Relaxed structures: P63/mmc LaSeF(0001) on P63/mmc MoS2(0001)

4 cells of LaSeF(0001) on 7 of MoS2(0001), with [1-210] along [5-4-10]; the film is strained by −0.1% and −0.1% in the plane and +0.1% along its normal. The learned potential PET-MAD placed the film on the substrate, for up to three pairs of terminations. DFT then relaxed up to 6 Å on each side of the interface, with the rest of the substrate held and the rest of the film rigid, and the same atoms of each slab alone.

The interface (20 F, 20 La, 28 Mo, 56 S and 20 Se atoms), relaxed in r2SCAN+rVV10:
144
Lattice="-1.5874 8.2483 0 -6.3495 -5.4989 0 0 0 60.48" pbc="T T F"
S -6.351 -1.832 7.453
S -3.176 -1.832 7.453
S -4.763 0.918 7.453
S -1.589 0.918 7.453
S -6.351 3.667 7.453
S -3.176 3.667 7.453
S -1.589 6.417 7.453
Mo -6.352 -3.666 9.009
Mo -4.764 -0.916 9.009
Mo -1.59 -0.916 9.009
Mo -6.352 1.833 9.009
Mo -3.177 1.833 9.009
Mo -4.764 4.583 9.009
Mo -1.59 4.583 9.009
S -6.352 -1.831 10.565
S -3.177 -1.831 10.565
S -4.764 0.918 10.565
S -1.589 0.918 10.565
S -6.352 3.668 10.565
S -3.177 3.668 10.565
S -1.589 6.417 10.565
S -6.349 -3.666 13.614
S -4.762 -0.916 13.614
S -1.587 -0.916 13.614
S -6.349 1.833 13.614
S -3.175 1.833 13.614
S -4.762 4.582 13.614
S -1.587 4.582 13.614
Mo -6.349 -1.833 15.17
Mo -3.175 -1.833 15.17
Mo -4.762 0.916 15.17
Mo -1.587 0.916 15.17
Mo -6.349 3.666 15.17
Mo -3.175 3.666 15.17
Mo -1.587 6.415 15.17
S -6.349 -3.666 16.726
S -4.762 -0.916 16.726
S -1.587 -0.916 16.726
S -6.349 1.833 16.726
S -3.175 1.833 16.726
S -4.762 4.582 16.726
S -1.587 4.582 16.726
S -6.349 -1.833 19.815
S -3.175 -1.833 19.815
S -4.762 0.916 19.815
S -1.587 0.916 19.815
S -6.349 3.666 19.815
S -3.175 3.666 19.815
S -1.587 6.415 19.815
Mo -6.349 -3.666 21.371
Mo -4.762 -0.916 21.371
Mo -1.587 -0.916 21.371
Mo -6.349 1.833 21.371
Mo -3.175 1.833 21.371
Mo -4.762 4.582 21.371
Mo -1.587 4.582 21.371
S -6.349 -1.833 22.927
S -3.175 -1.833 22.927
S -4.762 0.916 22.927
S -1.587 0.916 22.927
S -6.349 3.666 22.927
S -3.175 3.666 22.927
S -1.587 6.415 22.927
S -6.329 1.857 25.948
S -4.734 4.609 25.946
S -6.327 -3.646 25.966
S -4.745 -0.899 25.954
S -1.563 -0.883 25.954
S -3.151 1.847 25.952
S -1.556 4.605 25.953
Mo -6.325 -1.81 27.517
Mo -3.145 -1.802 27.502
Mo -4.75 0.935 27.502
Mo -1.569 0.937 27.523
Mo -6.314 3.683 27.507
Mo -3.145 3.686 27.496
Mo -1.565 6.442 27.506
S -4.714 4.619 29.037
S -6.306 -3.653 29.058
S -4.736 -0.895 29.071
S -1.564 -0.895 29.074
S -6.328 1.853 29.064
S -3.179 1.852 29.053
S -1.569 4.616 29.062
F -1.671 2.572 31.361
F -5.754 3.727 31.479
La -3.539 3.65 32.348
La -5.907 -3.221 32.382
Se -3.427 -2.524 33.907
Se -1.078 4.342 33.941
Se -0.286 0.188 34.031
Se -4.231 1.564 34.02
F -5.803 -2.964 36.002
La -5.022 -0.688 36.03
F -2.655 -0.264 36.039
F -6.615 1.116 36.033
La -1.857 2.036 36.045
La -5.824 3.409 36.044
F -3.437 3.909 36.018
La -2.64 6.183 36.032
Se -3.438 -2.533 38.092
Se -0.263 0.216 38.092
Se -4.232 1.591 38.092
Se -1.057 4.341 38.092
La -5.819 -2.991 40.142
F -5.025 -0.7 40.142
La -2.644 -0.242 40.142
La -6.613 1.133 40.142
F -1.851 2.049 40.142
F -5.819 3.424 40.142
La -3.438 3.882 40.142
F -2.644 6.174 40.142
Se -3.438 -2.533 42.192
Se -0.263 0.216 42.192
Se -4.232 1.591 42.192
Se -1.057 4.341 42.192
F -5.819 -2.991 44.242
La -5.025 -0.7 44.242
F -2.644 -0.242 44.242
F -6.613 1.133 44.242
La -1.851 2.049 44.242
La -5.819 3.424 44.242
F -3.438 3.882 44.242
La -2.644 6.174 44.242
Se -3.438 -2.533 46.292
Se -0.263 0.216 46.292
Se -4.232 1.591 46.292
Se -1.057 4.341 46.292
La -5.815 -2.982 48.342
F -1.86 2.021 48.324
F -5.829 3.396 48.324
La -3.434 3.891 48.342
F -5.016 -0.68 48.36
La -2.646 -0.252 48.361
La -6.615 1.123 48.361
F -2.635 6.194 48.36
Se -3.435 -2.532 50.363
Se -0.253 0.253 50.429
Se -4.222 1.627 50.429
Se -1.054 4.342 50.363
La -1.771 2.281 52.03
La -5.739 3.656 52.03
F -6.033 -3.606 53.138
F -3.652 3.267 53.138

The strained slab of P63/mmc LaSeF(0001) alone (20 F, 20 La and 20 Se atoms), relaxed in r2SCAN+rVV10:
60
Lattice="-1.5874 8.2483 0 -6.3495 -5.4989 0 0 0 35.84" pbc="T T F"
F -1.579 2.757 6.941
F -5.548 4.131 6.942
La -5.853 -3.165 8.077
La -3.472 3.708 8.077
Se -3.407 -2.519 9.676
Se -0.226 0.252 9.741
Se -4.195 1.627 9.741
Se -1.026 4.355 9.676
F -5.77 -2.923 11.766
La -4.982 -0.647 11.774
F -2.612 -0.223 11.756
F -6.581 1.152 11.756
La -1.815 2.078 11.782
La -5.784 3.453 11.782
F -3.389 3.951 11.766
La -2.601 6.226 11.774
Se -3.397 -2.488 13.823
Se -0.222 0.262 13.823
Se -4.191 1.636 13.823
Se -1.016 4.386 13.823
La -5.778 -2.946 15.873
F -4.984 -0.655 15.873
La -2.603 -0.196 15.873
La -6.572 1.178 15.873
F -1.81 2.095 15.873
F -5.778 3.469 15.873
La -3.397 3.928 15.873
F -2.603 6.219 15.873
Se -3.397 -2.488 17.924
Se -0.222 0.262 17.924
Se -4.191 1.636 17.924
Se -1.016 4.386 17.924
F -5.778 -2.946 19.974
La -4.984 -0.655 19.974
F -2.603 -0.196 19.974
F -6.572 1.178 19.974
La -1.81 2.095 19.974
La -5.778 3.469 19.974
F -3.397 3.928 19.974
La -2.603 6.219 19.974
Se -3.397 -2.488 22.024
Se -0.222 0.262 22.024
Se -4.191 1.636 22.024
Se -1.016 4.386 22.024
La -5.774 -2.937 24.073
F -4.976 -0.635 24.091
La -2.605 -0.207 24.092
La -6.574 1.168 24.092
F -1.819 2.066 24.056
F -5.788 3.441 24.056
La -3.393 3.936 24.073
F -2.594 6.239 24.091
Se -3.394 -2.486 26.095
Se -1.013 4.387 26.095
Se -0.212 0.298 26.161
Se -4.181 1.673 26.161
La -1.73 2.327 27.761
La -5.699 3.701 27.761
F -5.992 -3.561 28.87
F -3.611 3.313 28.87

The interface (20 F, 20 La, 28 Mo, 56 S and 20 Se atoms), relaxed in r2SCAN+rVV10:
144
Lattice="-1.5874 8.2483 0 -6.3495 -5.4989 0 0 0 57.6" pbc="T T F"
S -6.351 -1.832 6.528
S -3.176 -1.832 6.528
S -4.763 0.918 6.528
S -1.589 0.918 6.528
S -6.351 3.667 6.528
S -3.176 3.667 6.528
S -1.589 6.417 6.528
Mo -6.352 -3.666 8.084
Mo -4.764 -0.916 8.084
Mo -1.59 -0.916 8.084
Mo -6.352 1.833 8.084
Mo -3.177 1.833 8.084
Mo -4.764 4.583 8.084
Mo -1.59 4.583 8.084
S -6.352 -1.831 9.64
S -3.177 -1.831 9.64
S -4.764 0.918 9.64
S -1.589 0.918 9.64
S -6.352 3.668 9.64
S -3.177 3.668 9.64
S -1.589 6.417 9.64
S -6.349 -3.666 12.689
S -4.762 -0.916 12.689
S -1.587 -0.916 12.689
S -6.349 1.833 12.689
S -3.175 1.833 12.689
S -4.762 4.582 12.689
S -1.587 4.582 12.689
Mo -6.349 -1.833 14.245
Mo -3.175 -1.833 14.245
Mo -4.762 0.916 14.245
Mo -1.587 0.916 14.245
Mo -6.349 3.666 14.245
Mo -3.175 3.666 14.245
Mo -1.587 6.415 14.245
S -6.349 -3.666 15.801
S -4.762 -0.916 15.801
S -1.587 -0.916 15.801
S -6.349 1.833 15.801
S -3.175 1.833 15.801
S -4.762 4.582 15.801
S -1.587 4.582 15.801
S -6.349 -1.833 18.89
S -3.175 -1.833 18.89
S -4.762 0.916 18.89
S -1.587 0.916 18.89
S -6.349 3.666 18.89
S -3.175 3.666 18.89
S -1.587 6.415 18.89
Mo -6.349 -3.666 20.446
Mo -4.762 -0.916 20.446
Mo -1.587 -0.916 20.446
Mo -6.349 1.833 20.446
Mo -3.175 1.833 20.446
Mo -4.762 4.582 20.446
Mo -1.587 4.582 20.446
S -6.349 -1.833 22.002
S -3.175 -1.833 22.002
S -4.762 0.916 22.002
S -1.587 0.916 22.002
S -6.349 3.666 22.002
S -3.175 3.666 22.002
S -1.587 6.415 22.002
S -6.329 -3.659 25.067
S -4.74 -0.911 25.071
S -1.574 -0.911 25.07
S -6.331 1.848 25.069
S -3.158 1.84 25.062
S -4.744 4.593 25.07
S -1.565 4.594 25.061
Mo -6.33 -1.825 26.62
Mo -3.156 -1.828 26.632
Mo -4.745 0.925 26.619
Mo -1.572 0.923 26.617
Mo -6.33 3.677 26.629
Mo -3.151 3.673 26.616
Mo -1.568 6.428 26.618
S -6.343 -3.658 28.172
S -4.747 -0.904 28.183
S -1.567 -0.907 28.186
S -6.33 1.842 28.186
S -3.159 1.838 28.17
S -4.729 4.584 28.175
S -1.562 4.601 28.158
Se -4.753 -3.338 31.176
Se -2.386 3.511 31.189
F -3.817 -0.655 32.442
F -1.446 6.22 32.435
La -6.341 -1.498 32.789
La -3.955 5.372 32.808
F -4.761 3.064 33.05
La -3.097 1.442 33.15
F -0.788 1.691 33.052
La -7.064 2.826 33.132
Se -4.689 -3.16 35.036
Se -1.566 -0.567 34.993
Se -5.542 0.807 34.989
Se -2.31 3.713 35.04
F -6.301 -1.397 37.069
La -3.92 -0.938 37.069
F -3.126 1.353 37.069
La -0.745 1.811 37.069
F -7.094 2.728 37.069
La -4.713 3.186 37.069
F -3.92 5.477 37.069
La -1.538 5.935 37.069
Se -4.713 -3.229 39.119
Se -1.538 -0.48 39.119
Se -5.507 0.895 39.119
Se -2.332 3.644 39.119
La -6.301 -1.397 41.169
F -3.92 -0.938 41.169
La -3.126 1.353 41.169
F -0.745 1.811 41.169
La -7.094 2.728 41.169
F -4.713 3.186 41.169
La -3.92 5.477 41.169
F -1.538 5.935 41.169
Se -4.713 -3.229 43.219
Se -1.538 -0.48 43.219
Se -5.507 0.895 43.219
Se -2.332 3.644 43.219
F -6.301 -1.397 45.269
La -3.92 -0.938 45.269
F -3.126 1.353 45.269
La -0.745 1.811 45.269
F -7.094 2.728 45.269
La -4.713 3.186 45.269
F -3.92 5.477 45.269
La -1.538 5.935 45.269
Se -4.741 -3.308 47.34
Se -1.512 -0.405 47.3
Se -5.48 0.97 47.3
Se -2.36 3.566 47.34
La -6.261 -1.292 49.165
La -3.88 5.582 49.165
F -3.952 -1.045 49.278
F -1.571 5.828 49.278
La -3.155 1.248 49.628
La -7.123 2.623 49.628
F -0.643 2.105 49.929
F -4.611 3.48 49.929
Se -1.587 -0.637 51.207
Se -5.555 0.738 51.207

The strained slab of P63/mmc LaSeF(0001) alone (20 F, 20 La and 20 Se atoms), relaxed in r2SCAN+rVV10:
60
Lattice="-1.5874 8.2483 0 -6.3495 -5.4989 0 0 0 33.6" pbc="T T F"
Se -4.739 -3.352 6.764
Se -2.357 3.519 6.764
F -3.801 -0.649 8.056
F -1.428 6.226 8.056
La -6.321 -1.506 8.398
La -3.939 5.369 8.398
F -0.768 1.695 8.674
F -4.737 3.07 8.673
La -3.074 1.453 8.772
La -7.043 2.827 8.773
Se -1.551 -0.563 10.618
Se -5.519 0.812 10.616
Se -4.67 -3.154 10.66
Se -2.29 3.72 10.66
F -6.282 -1.391 12.701
La -3.901 -0.933 12.701
F -3.107 1.359 12.701
La -0.726 1.817 12.701
F -7.076 2.733 12.701
La -4.695 3.191 12.701
F -3.901 5.483 12.701
La -1.52 5.941 12.701
Se -4.695 -3.224 14.752
Se -1.52 -0.474 14.752
Se -5.489 0.9 14.752
Se -2.314 3.65 14.752
La -6.282 -1.391 16.802
F -3.901 -0.933 16.802
La -3.107 1.359 16.802
F -0.726 1.817 16.802
La -7.076 2.733 16.802
F -4.695 3.191 16.802
La -3.901 5.483 16.802
F -1.52 5.941 16.802
Se -4.695 -3.224 18.852
Se -1.52 -0.474 18.852
Se -5.489 0.9 18.852
Se -2.314 3.65 18.852
F -6.282 -1.391 20.902
La -3.901 -0.933 20.902
F -3.107 1.359 20.902
La -0.726 1.817 20.902
F -7.076 2.733 20.902
La -4.695 3.191 20.902
F -3.901 5.483 20.902
La -1.52 5.941 20.902
Se -1.493 -0.399 22.933
Se -5.462 0.976 22.933
Se -4.723 -3.302 22.973
Se -2.342 3.572 22.973
La -6.242 -1.286 24.798
La -3.861 5.587 24.798
F -3.934 -1.04 24.911
F -1.553 5.834 24.911
La -3.136 1.254 25.261
La -7.105 2.628 25.261
F -0.625 2.111 25.561
F -4.593 3.485 25.561
Se -1.568 -0.631 26.839
Se -5.537 0.743 26.839
